Relaxed crystal structures

RaSi4O9 (P-6c2), relaxed in r2SCAN:
{"group": "P-6c2", "cell": {"a": 6.571, "c": 9.375}, "sites": [["Ra", "2a", 0, 0, 0], ["Si", "2c", "1/3", "2/3", 0], ["Si", "6k", 0.4578, 0.0334, 0.25], ["O", "6k", 0.4043, 0.2549, 0.25], ["O", "12l", 0.1103, 0.4439, 0.1076]]}

CaSi4O9 (P-6c2), relaxed in r2SCAN:
{"group": "P-6c2", "cell": {"a": 6.297, "c": 9.45}, "sites": [["Ca", "2a", 0, 0, 0], ["Si", "2c", "1/3", "2/3", 0], ["Si", "6k", 0.4417, 0.0311, 0.25], ["O", "6k", 0.3964, 0.2647, 0.25], ["O", "12l", 0.109, 0.4231, 0.1054]]}
